Relaxed structures from a DFT study of CoF adsorbed on Co(0001)

They can include metastable forms and reference structures, such as a clean host or a free molecule. Learned potentials proposed many of the starting structures, and made any amorphous part.

A slab (Co65F, net moment 106 μB), relaxed in rev-vdW-DF2 with the first 32 atoms held:
66
Lattice="9.913 0 0 -4.9565 8.5849 0 0 0 22.5" pbc="T T F"
Co 0 1.431 6
Co 2.478 1.431 6
Co 4.957 1.431 6
Co 7.435 1.431 6
Co -1.239 3.577 6
Co 1.239 3.577 6
Co 3.717 3.577 6
Co 6.196 3.577 6
Co -2.478 5.723 6
Co 0 5.723 6
Co 2.478 5.723 6
Co 4.957 5.723 6
Co -3.717 7.87 6
Co -1.239 7.87 6
Co 1.239 7.87 6
Co 3.717 7.87 6
Co 1.239 0.715 8.001
Co 3.717 0.715 8.001
Co 6.196 0.715 8.001
Co 8.674 0.715 8.001
Co 0 2.862 8.001
Co 2.478 2.862 8.001
Co 4.957 2.862 8.001
Co 7.435 2.862 8.001
Co -1.239 5.008 8.001
Co 1.239 5.008 8.001
Co 3.717 5.008 8.001
Co 6.196 5.008 8.001
Co -2.478 7.154 8.001
Co 0 7.154 8.001
Co 2.478 7.154 8.001
Co 4.957 7.154 8.001
Co 0.008 1.423 10.037
Co 2.486 1.426 10.039
Co 4.965 1.425 10.049
Co 7.444 1.427 10.039
Co -1.233 3.574 10.037
Co 1.25 3.574 10.037
Co 3.732 3.567 10.029
Co 6.198 3.566 10.029
Co -2.467 5.726 10.029
Co 0.008 5.718 10.039
Co 2.484 5.726 10.029
Co -3.701 7.862 10.029
Co -1.23 7.865 10.049
Co 1.247 7.865 10.049
Co 3.717 7.863 10.029
Co 4.964 5.719 10.063
Co 1.245 0.717 11.976
Co 3.721 0.714 11.983
Co 6.205 0.714 11.983
Co 8.679 0.718 11.977
Co 0.006 2.858 11.972
Co 2.48 2.855 11.976
Co 4.962 2.87 11.999
Co 7.445 2.856 11.977
Co -1.229 5.002 11.977
Co 1.24 5.002 11.977
Co 3.683 4.981 12.003
Co 6.241 4.982 12.003
Co -2.483 7.145 11.999
Co 0.006 7.147 11.983
Co 2.494 7.145 11.999
Co 4.963 7.198 12.003
Co 4.961 5.721 13.735
F 4.964 5.717 15.48

A slab (Co65F, net moment 106 μB), relaxed in rev-vdW-DF2 with the first 32 atoms held:
66
Lattice="9.913 0 0 -4.9565 8.5849 0 0 0 22.5" pbc="T T F"
Co 0 1.431 6
Co 2.478 1.431 6
Co 4.957 1.431 6
Co 7.435 1.431 6
Co -1.239 3.577 6
Co 1.239 3.577 6
Co 3.717 3.577 6
Co 6.196 3.577 6
Co -2.478 5.723 6
Co 0 5.723 6
Co 2.478 5.723 6
Co 4.957 5.723 6
Co -3.717 7.87 6
Co -1.239 7.87 6
Co 1.239 7.87 6
Co 3.717 7.87 6
Co 1.239 0.715 8.001
Co 3.717 0.715 8.001
Co 6.196 0.715 8.001
Co 8.674 0.715 8.001
Co 0 2.862 8.001
Co 2.478 2.862 8.001
Co 4.957 2.862 8.001
Co 7.435 2.862 8.001
Co -1.239 5.008 8.001
Co 1.239 5.008 8.001
Co 3.717 5.008 8.001
Co 6.196 5.008 8.001
Co -2.478 7.154 8.001
Co 0 7.154 8.001
Co 2.478 7.154 8.001
Co 4.957 7.154 8.001
Co 0.01 1.428 10.037
Co 2.492 1.421 10.029
Co 4.959 1.42 10.029
Co 7.44 1.428 10.037
Co -1.231 3.572 10.039
Co 1.245 3.58 10.029
Co 6.206 3.58 10.029
Co -2.47 5.719 10.049
Co 0.007 5.719 10.049
Co 2.478 5.717 10.029
Co 4.972 5.717 10.029
Co -3.71 7.865 10.039
Co -1.231 7.864 10.049
Co 1.248 7.865 10.039
Co 3.725 7.862 10.037
Co 3.725 3.573 10.063
Co 1.24 0.709 11.976
Co 3.723 0.724 11.999
Co 6.206 0.71 11.977
Co 8.679 0.712 11.972
Co 2.443 2.835 12.003
Co 5.001 2.836 12.003
Co 0 2.856 11.977
Co 7.445 2.856 11.977
Co -1.234 5.001 11.983
Co 1.255 4.999 11.999
Co 6.191 4.999 11.999
Co 3.723 5.052 12.003
Co -2.476 7.153 11.983
Co 0.008 7.153 11.983
Co 2.483 7.157 11.977
Co 4.962 7.156 11.976
Co 3.721 3.575 13.735
F 3.713 3.579 15.48

A slab (Co65F, net moment 106.1 μB), relaxed in rev-vdW-DF2 with the first 32 atoms held:
66
Lattice="9.913 0 0 -4.9565 8.5849 0 0 0 22.5" pbc="T T F"
Co 0 1.431 6
Co 2.478 1.431 6
Co 4.957 1.431 6
Co 7.435 1.431 6
Co -1.239 3.577 6
Co 1.239 3.577 6
Co 3.717 3.577 6
Co 6.196 3.577 6
Co -2.478 5.723 6
Co 0 5.723 6
Co 2.478 5.723 6
Co 4.957 5.723 6
Co -3.717 7.87 6
Co -1.239 7.87 6
Co 1.239 7.87 6
Co 3.717 7.87 6
Co 1.239 0.715 8.001
Co 3.717 0.715 8.001
Co 6.196 0.715 8.001
Co 8.674 0.715 8.001
Co 0 2.862 8.001
Co 2.478 2.862 8.001
Co 4.957 2.862 8.001
Co 7.435 2.862 8.001
Co -1.239 5.008 8.001
Co 1.239 5.008 8.001
Co 3.717 5.008 8.001
Co 6.196 5.008 8.001
Co -2.478 7.154 8.001
Co 0 7.154 8.001
Co 2.478 7.154 8.001
Co 4.957 7.154 8.001
Co 0.011 1.425 10.044
Co 2.484 1.425 10.044
Co 4.964 1.427 10.041
Co 7.445 1.427 10.041
Co -1.23 3.574 10.044
Co 1.248 3.572 10.04
Co 3.726 3.575 10.044
Co 6.205 3.566 10.018
Co -2.47 5.719 10.047
Co 0.007 5.717 10.044
Co 2.489 5.716 10.044
Co 4.965 5.719 10.046
Co -3.709 7.864 10.046
Co -1.224 7.867 10.018
Co 1.248 7.863 10.041
Co 3.72 7.868 10.018
Co 1.245 0.705 12.003
Co 3.724 0.714 11.978
Co 6.202 0.712 11.977
Co 8.679 0.714 11.978
Co 0.005 2.858 11.978
Co 2.485 2.858 11.978
Co 4.961 2.857 11.978
Co 7.442 2.856 11.979
Co -1.239 5.008 12.003
Co 1.245 5.005 11.978
Co 3.729 5.008 12.003
Co 6.2 4.969 12.004
Co -2.443 7.17 12.004
Co 0.008 7.15 11.979
Co 2.482 7.15 11.978
Co 4.932 7.169 12.004
Co -3.712 6.433 13.764
F 6.189 6.414 15.506

A slab (Co65F, net moment 106.1 μB), relaxed in rev-vdW-DF2 with the first 32 atoms held:
66
Lattice="9.913 0 0 -4.9565 8.5849 0 0 0 22.5" pbc="T T F"
Co 0 1.431 6
Co 2.478 1.431 6
Co 4.957 1.431 6
Co 7.435 1.431 6
Co -1.239 3.577 6
Co 1.239 3.577 6
Co 3.717 3.577 6
Co 6.196 3.577 6
Co -2.478 5.723 6
Co 0 5.723 6
Co 2.478 5.723 6
Co 4.957 5.723 6
Co -3.717 7.87 6
Co -1.239 7.87 6
Co 1.239 7.87 6
Co 3.717 7.87 6
Co 1.239 0.715 8.001
Co 3.717 0.715 8.001
Co 6.196 0.715 8.001
Co 8.674 0.715 8.001
Co 0 2.862 8.001
Co 2.478 2.862 8.001
Co 4.957 2.862 8.001
Co 7.435 2.862 8.001
Co -1.239 5.008 8.001
Co 1.239 5.008 8.001
Co 3.717 5.008 8.001
Co 6.196 5.008 8.001
Co -2.478 7.154 8.001
Co 0 7.154 8.001
Co 2.478 7.154 8.001
Co 4.957 7.154 8.001
Co 0.009 1.425 10.044
Co 2.486 1.427 10.046
Co 4.964 1.427 10.047
Co 7.441 1.425 10.044
Co -1.232 3.571 10.041
Co 1.241 3.576 10.018
Co 3.725 3.572 10.046
Co 6.21 3.575 10.018
Co -2.471 5.719 10.041
Co 0.009 5.72 10.041
Co 2.488 5.718 10.044
Co 4.962 5.718 10.044
Co -3.71 7.868 10.044
Co -1.23 7.858 10.018
Co 1.248 7.867 10.044
Co 3.725 7.865 10.041
Co 1.25 0.717 12.003
Co 3.72 0.677 12.003
Co 6.194 0.716 12.003
Co 8.679 0.713 11.978
Co 0.003 2.858 11.978
Co 2.453 2.877 12.004
Co 4.991 2.878 12.003
Co 7.442 2.859 11.979
Co -1.234 5.005 11.978
Co 1.243 5.007 11.978
Co 3.722 4.998 12.003
Co 6.202 5.007 11.978
Co -2.475 7.149 11.978
Co 0.007 7.149 11.979
Co 2.483 7.151 11.978
Co 4.962 7.151 11.978
Co 3.723 2.143 13.763
F 3.723 2.142 15.505

A slab (Co65F, net moment 106.2 μB), relaxed in rev-vdW-DF2 with the first 32 atoms held:
66
Lattice="9.913 0 0 -4.9565 8.5849 0 0 0 22.5" pbc="T T F"
Co 0 1.431 6
Co 2.478 1.431 6
Co 4.957 1.431 6
Co 7.435 1.431 6
Co -1.239 3.577 6
Co 1.239 3.577 6
Co 3.717 3.577 6
Co 6.196 3.577 6
Co -2.478 5.723 6
Co 0 5.723 6
Co 2.478 5.723 6
Co 4.957 5.723 6
Co -3.717 7.87 6
Co -1.239 7.87 6
Co 1.239 7.87 6
Co 3.717 7.87 6
Co 1.239 0.715 8.001
Co 3.717 0.715 8.001
Co 6.196 0.715 8.001
Co 8.674 0.715 8.001
Co 0 2.862 8.001
Co 2.478 2.862 8.001
Co 4.957 2.862 8.001
Co 7.435 2.862 8.001
Co -1.239 5.008 8.001
Co 1.239 5.008 8.001
Co 3.717 5.008 8.001
Co 6.196 5.008 8.001
Co -2.478 7.154 8.001
Co 0 7.154 8.001
Co 2.478 7.154 8.001
Co 4.957 7.154 8.001
Co 0.009 1.437 10.039
Co 7.442 1.437 10.039
Co 1.251 3.57 10.038
Co 3.725 3.572 10.035
Co 6.2 3.57 10.037
Co -2.461 5.709 10.028
Co -0.002 5.709 10.028
Co 2.485 5.721 10.032
Co 4.965 5.721 10.032
Co -3.719 7.877 10.007
Co 1.256 7.876 10.007
Co 3.725 7.868 10.036
Co 2.5 1.416 10.068
Co 4.95 1.414 10.067
Co -1.231 3.582 10.055
Co -1.231 7.879 10.06
Co 1.219 0.715 11.973
Co 6.226 0.714 11.974
Co 8.679 0.719 11.976
Co 0.002 2.873 11.986
Co 2.476 2.872 11.973
Co 4.969 2.871 11.971
Co 7.444 2.873 11.984
Co -1.235 5.036 12.05
Co 1.246 5 11.979
Co 3.722 5.008 11.974
Co 6.199 4.999 11.979
Co -2.558 7.114 11.959
Co 0.091 7.115 11.959
Co 2.499 7.149 11.973
Co 4.946 7.148 11.972
Co 3.722 0.744 12.139
Co -1.233 7.444 13.693
F 3.71 0.614 14.286
